Relaxed surfaces of TiV3C4 (R-3m)

Miller indices refer to the conventional cell with roughly a = 3.0 Å, c = 29.0 Å. A slab's termination, or an adsorbate's site, needn't be the most stable one. Unless it was free, the lattice is the bulk crystal's, which may come from another functional.

A (01-18) slab (20 C, 5 Ti and 15 V atoms), relaxed in r2SCAN:
40
Lattice="2.9603 0 0 0 11.8473 0 0 0 23.1534" pbc="T T F"
C 0 2.902 7.311
Ti 1.48 4.472 7.413
C 0 6.008 7.36
C 0 8.902 7.383
C 0 11.829 7.357
V 1.48 1.435 7.508
V 1.48 7.471 7.566
V 1.48 10.365 7.56
C 1.48 1.444 9.426
Ti 0 3.002 9.505
C 1.48 4.513 9.481
V 0 5.945 9.53
C 1.48 7.438 9.482
V 0 8.925 9.543
C 1.48 10.359 9.475
V 0 11.798 9.51
V 1.48 10.341 11.543
Ti 1.48 1.491 11.577
C 0 3.021 11.601
V 1.48 4.489 11.611
C 0 5.958 11.571
V 1.48 7.415 11.577
C 0 8.872 11.583
C 0 11.809 11.553
V 0 3.032 13.644
V 0 5.905 13.61
V 0 8.885 13.623
Ti 0 11.828 13.648
C 1.48 1.538 13.727
C 1.48 4.471 13.678
C 1.48 7.392 13.671
C 1.48 10.317 13.672
V 1.48 1.548 15.645
V 1.48 4.464 15.593
V 1.48 7.358 15.587
Ti 1.48 10.358 15.74
C 0 0.08 15.842
C 0 3.001 15.796
C 0 5.928 15.771
C 0 8.822 15.793
